Relaxed surfaces of NiPtSiZn3 (F-43m)

Miller indices refer to the conventional cell with roughly a = 10.8 Å. A slab's termination, or an adsorbate's site, needn't be the most stable one. Unless it was free, the lattice is the bulk crystal's, which may come from another functional.

A (100) slab (8 Ni, 8 Pt, 8 Si and 24 Zn atoms), relaxed in r2SCAN with the first 24 atoms held:
48
Lattice="7.7597 0 0 0 7.7597 0 0 0 24.6545" pbc="T T F"
Zn 0 3.88 6.503
Pt 2.515 3.88 6.47
Pt 5.245 3.88 6.47
Si 3.88 1.903 6.69
Si 3.88 5.857 6.69
Zn 0 0 6.881
Ni 2.634 0 7.168
Ni 5.126 0 7.168
Zn 1.41 2.056 7.771
Zn 6.349 2.056 7.771
Zn 1.41 5.703 7.771
Zn 6.349 5.703 7.771
Zn 3.88 3.88 8.841
Ni 3.88 1.342 9.013
Ni 3.88 6.418 9.013
Si 2.011 0 9.386
Si 5.749 0 9.386
Pt 0 1.442 9.788
Pt 0 6.318 9.788
Zn 0 3.88 10.268
Zn 2.488 2.488 10.808
Zn 5.272 2.488 10.808
Zn 2.488 5.272 10.808
Zn 5.272 5.272 10.808
Zn 3.88 0 11.337
Pt 1.427 0 11.875
Pt 6.332 0 11.875
Si 0 2.014 12.243
Si 0 5.745 12.243
Ni 1.361 3.88 12.616
Ni 6.399 3.88 12.616
Zn 3.88 3.88 12.753
Zn 2.482 1.684 13.389
Zn 5.278 1.684 13.389
Zn 2.482 6.076 13.389
Zn 5.278 6.076 13.389
Zn 0 0 14.251
Ni 0 2.609 14.475
Ni 0 5.151 14.475
Si 1.888 3.88 15.005
Si 5.871 3.88 15.005
Pt 3.88 2.487 15.364
Pt 3.88 5.272 15.364
Zn 3.88 0 15.881
Zn 1.585 1.312 15.882
Zn 6.174 1.312 15.882
Zn 1.585 6.448 15.882
Zn 6.174 6.448 15.882

A (100) slab with H added as an adsorbate (1 H, 8 Ni, 8 Pt, 8 Si and 24 Zn atoms), relaxed in r2SCAN with the first 24 atoms held:
49
Lattice="7.7597 0 0 0 7.7597 0 0 0 24.6545" pbc="T T F"
Zn 3.88 0 6.281
Zn 1.584 1.308 6.283
Zn 6.176 1.308 6.283
Zn 1.584 6.451 6.283
Zn 6.176 6.451 6.283
Pt 3.88 2.486 6.812
Pt 3.88 5.274 6.812
Si 1.885 3.88 7.161
Si 5.875 3.88 7.161
Ni 0 2.605 7.693
Ni 0 5.155 7.693
Zn 0 0 7.933
Zn 2.469 1.679 8.776
Zn 5.291 1.679 8.776
Zn 2.469 6.081 8.776
Zn 5.291 6.081 8.776
Zn 3.88 3.88 9.378
Ni 1.342 3.88 9.552
Ni 6.418 3.88 9.552
Si 0 2.011 9.925
Si 0 5.749 9.925
Pt 1.442 0 10.327
Pt 6.318 0 10.327
Zn 3.88 0 10.808
Zn 2.45 2.502 11.422
Zn 5.287 2.503 11.394
Zn 2.45 5.258 11.422
Zn 5.287 5.257 11.394
Zn 0.011 3.88 11.896
Pt 0.005 1.448 12.379
Pt 0.005 6.312 12.379
Si 2.021 0 12.786
Si 5.75 0 12.762
Ni 3.893 1.359 13.128
Ni 3.893 6.401 13.128
Zn 3.817 3.88 13.312
Zn 6.185 2.218 14.162
Zn 6.185 5.541 14.162
Zn 1.482 2.114 14.325
Zn 1.482 5.646 14.325
Zn 0.092 0 14.956
Ni 2.657 0 14.985
Ni 5.166 0 15.003
Si 3.873 1.895 15.499
Si 3.873 5.864 15.499
Pt 2.496 3.88 15.732
Pt 5.226 3.88 15.718
Zn 7.735 3.88 15.656
H 6.438 0 15.931

A (100) slab with H added as an adsorbate (1 H, 8 Ni, 8 Pt, 8 Si and 24 Zn atoms), relaxed in r2SCAN with the first 24 atoms held:
49
Lattice="7.7597 0 0 0 7.7597 0 0 0 24.6545" pbc="T T F"
Zn 0 3.88 6.503
Pt 2.515 3.88 6.47
Pt 5.245 3.88 6.47
Si 3.88 1.903 6.69
Si 3.88 5.857 6.69
Zn 0 0 6.881
Ni 2.634 0 7.168
Ni 5.126 0 7.168
Zn 1.41 2.056 7.771
Zn 6.349 2.056 7.771
Zn 1.41 5.703 7.771
Zn 6.349 5.703 7.771
Zn 3.88 3.88 8.841
Ni 3.88 1.342 9.013
Ni 3.88 6.418 9.013
Si 2.011 0 9.386
Si 5.749 0 9.386
Pt 0 1.442 9.788
Pt 0 6.318 9.788
Zn 0 3.88 10.268
Zn 2.488 2.488 10.808
Zn 5.272 2.488 10.808
Zn 2.488 5.272 10.808
Zn 5.272 5.272 10.808
Zn 3.898 0 11.335
Pt 1.455 0 11.832
Pt 6.345 0 11.888
Si 0.019 2.026 12.235
Si 0.019 5.734 12.235
Ni 1.386 3.88 12.643
Ni 6.405 3.88 12.62
Zn 3.87 3.88 12.76
Zn 5.273 1.698 13.367
Zn 5.273 6.062 13.367
Zn 2.412 1.64 13.463
Zn 2.412 6.119 13.463
Zn 0.029 0 14.184
Ni 0.045 2.606 14.492
Ni 0.045 5.153 14.492
Si 1.919 3.88 15.027
Si 5.898 3.88 14.991
Pt 3.886 2.483 15.357
Pt 3.886 5.277 15.357
Zn 4.044 0 15.703
Zn 6.26 1.328 15.858
Zn 6.26 6.432 15.858
Zn 1.557 1.382 15.993
Zn 1.557 6.377 15.993
H 1.512 0 17.018

A (100) slab with H added as an adsorbate (1 H, 8 Ni, 8 Pt, 8 Si and 24 Zn atoms), relaxed in r2SCAN with the first 24 atoms held:
49
Lattice="7.7597 0 0 0 7.7597 0 0 0 24.6545" pbc="T T F"
Zn 0 3.88 6.503
Pt 2.515 3.88 6.47
Pt 5.245 3.88 6.47
Si 3.88 1.903 6.69
Si 3.88 5.857 6.69
Zn 0 0 6.881
Ni 2.634 0 7.168
Ni 5.126 0 7.168
Zn 1.41 2.056 7.771
Zn 6.349 2.056 7.771
Zn 1.41 5.703 7.771
Zn 6.349 5.703 7.771
Zn 3.88 3.88 8.841
Ni 3.88 1.342 9.013
Ni 3.88 6.418 9.013
Si 2.011 0 9.386
Si 5.749 0 9.386
Pt 0 1.442 9.788
Pt 0 6.318 9.788
Zn 0 3.88 10.268
Zn 2.488 2.488 10.808
Zn 5.272 2.488 10.808
Zn 2.488 5.272 10.808
Zn 5.272 5.272 10.808
Zn 3.883 7.734 11.339
Pt 1.435 0.005 11.894
Pt 6.331 0.004 11.895
Si 0.004 2.03 12.237
Si 0.004 5.774 12.25
Ni 1.354 3.909 12.592
Ni 6.413 3.908 12.591
Zn 3.884 3.892 12.751
Zn 2.489 1.708 13.374
Zn 5.284 1.709 13.376
Zn 2.568 6.089 13.403
Zn 5.204 6.086 13.405
Zn 0.006 0.067 14.255
Ni 0.006 2.682 14.461
Ni 0.006 5.209 14.476
Si 1.909 3.956 14.942
Si 5.865 3.954 14.941
Pt 3.885 2.575 15.318
Pt 3.887 5.386 15.609
Zn 3.888 0.122 15.944
Zn 1.581 1.415 15.864
Zn 6.192 1.417 15.866
Zn 1.582 6.538 15.856
Zn 6.192 6.539 15.857
H 3.9 5.203 17.192

A (100) slab (8 Ni, 8 Pt, 8 Si and 24 Zn atoms), relaxed in r2SCAN with the first 24 atoms held:
48
Lattice="7.7597 0 0 0 7.7597 0 0 0 24.6545" pbc="T T F"
Zn 3.88 0 6.281
Zn 1.584 1.308 6.283
Zn 6.176 1.308 6.283
Zn 1.584 6.451 6.283
Zn 6.176 6.451 6.283
Pt 3.88 2.486 6.812
Pt 3.88 5.274 6.812
Si 1.885 3.88 7.161
Si 5.875 3.88 7.161
Ni 0 2.605 7.693
Ni 0 5.155 7.693
Zn 0 0 7.933
Zn 2.469 1.679 8.776
Zn 5.291 1.679 8.776
Zn 2.469 6.081 8.776
Zn 5.291 6.081 8.776
Zn 3.88 3.88 9.378
Ni 1.342 3.88 9.552
Ni 6.418 3.88 9.552
Si 0 2.011 9.925
Si 0 5.749 9.925
Pt 1.442 0 10.327
Pt 6.318 0 10.327
Zn 3.88 0 10.808
Zn 2.466 2.496 11.413
Zn 5.293 2.495 11.412
Zn 2.466 5.264 11.413
Zn 5.293 5.265 11.412
Zn 7.757 3.88 11.928
Pt -0.001 1.459 12.339
Pt -0.001 6.301 12.339
Si 1.982 0 12.817
Si 5.777 0 12.818
Ni 3.879 1.351 13.12
Ni 3.879 6.409 13.12
Zn 3.882 3.88 13.311
Zn 1.398 2.05 14.392
Zn 6.359 2.051 14.392
Zn 1.398 5.71 14.392
Zn 6.359 5.709 14.392
Ni 2.636 0 14.999
Ni 5.121 0 14.999
Zn 7.758 0 15.31
Si 3.879 1.908 15.448
Si 3.879 5.852 15.448
Zn 0.002 3.88 15.636
Pt 2.516 3.88 15.676
Pt 5.247 3.88 15.679

A (100) slab with S added as an adsorbate (8 Ni, 8 Pt, 1 S, 8 Si and 24 Zn atoms), relaxed in r2SCAN with the first 24 atoms held:
49
Lattice="7.7597 0 0 0 7.7597 0 0 0 24.6545" pbc="T T F"
Zn 0 3.88 6.503
Pt 2.515 3.88 6.47
Pt 5.245 3.88 6.47
Si 3.88 1.903 6.69
Si 3.88 5.857 6.69
Zn 0 0 6.881
Ni 2.634 0 7.168
Ni 5.126 0 7.168
Zn 1.41 2.056 7.771
Zn 6.349 2.056 7.771
Zn 1.41 5.703 7.771
Zn 6.349 5.703 7.771
Zn 3.88 3.88 8.841
Ni 3.88 1.342 9.013
Ni 3.88 6.418 9.013
Si 2.011 0 9.386
Si 5.749 0 9.386
Pt 0 1.442 9.788
Pt 0 6.318 9.788
Zn 0 3.88 10.268
Zn 2.488 2.488 10.808
Zn 5.272 2.488 10.808
Zn 2.488 5.272 10.808
Zn 5.272 5.272 10.808
Zn 3.893 0 11.322
Pt 1.456 0 11.869
Pt 6.353 0 11.872
Si 0.015 2.024 12.232
Si 0.015 5.736 12.232
Ni 1.379 3.88 12.613
Zn 3.865 3.88 12.734
Ni 6.392 3.88 12.652
Zn 5.242 1.66 13.35
Zn 5.242 6.1 13.35
Zn 2.422 1.608 13.52
Zn 2.422 6.151 13.52
Zn 0.065 0 14.224
Ni 0.059 2.603 14.477
Ni 0.059 5.157 14.477
Si 1.972 3.88 14.94
Si 5.951 3.88 15.03
Pt 3.953 2.491 15.328
Pt 3.953 5.269 15.328
Zn 6.254 1.31 15.844
Zn 6.254 6.45 15.844
Zn 3.999 0 16.054
Zn 1.506 1.571 16.102
Zn 1.506 6.189 16.102
S 2.148 0 17.589

A (100) slab with S added as an adsorbate (8 Ni, 8 Pt, 1 S, 8 Si and 24 Zn atoms), relaxed in r2SCAN with the first 24 atoms held:
49
Lattice="7.7597 0 0 0 7.7597 0 0 0 24.6545" pbc="T T F"
Zn 0 3.88 6.503
Pt 2.515 3.88 6.47
Pt 5.245 3.88 6.47
Si 3.88 1.903 6.69
Si 3.88 5.857 6.69
Zn 0 0 6.881
Ni 2.634 0 7.168
Ni 5.126 0 7.168
Zn 1.41 2.056 7.771
Zn 6.349 2.056 7.771
Zn 1.41 5.703 7.771
Zn 6.349 5.703 7.771
Zn 3.88 3.88 8.841
Ni 3.88 1.342 9.013
Ni 3.88 6.418 9.013
Si 2.011 0 9.386
Si 5.749 0 9.386
Pt 0 1.442 9.788
Pt 0 6.318 9.788
Zn 0 3.88 10.268
Zn 2.488 2.488 10.808
Zn 5.272 2.488 10.808
Zn 2.488 5.272 10.808
Zn 5.272 5.272 10.808
Zn 3.863 0.001 11.327
Pt 6.294 0.001 11.832
Pt 1.431 0.003 11.85
Si 0.009 2.034 12.217
Si 0.01 5.73 12.217
Ni 1.399 3.882 12.625
Ni 6.381 3.883 12.613
Zn 3.874 3.874 12.809
Zn 5.319 6.088 13.432
Zn 2.39 1.619 13.509
Zn 5.349 1.668 13.457
Zn 2.389 6.146 13.507
Zn 7.734 0.001 14.119
Ni 0.005 2.624 14.446
Ni 0.004 5.14 14.447
Si 1.899 3.884 15.001
Si 5.873 3.882 15.015
Pt 3.875 2.48 15.388
Pt 3.866 5.29 15.391
Zn 4.003 0.006 15.714
Zn 6.327 6.448 15.924
Zn 6.363 1.307 15.956
Zn 1.507 1.498 16.096
Zn 1.484 6.291 16.088
S 0.397 0.031 17.512
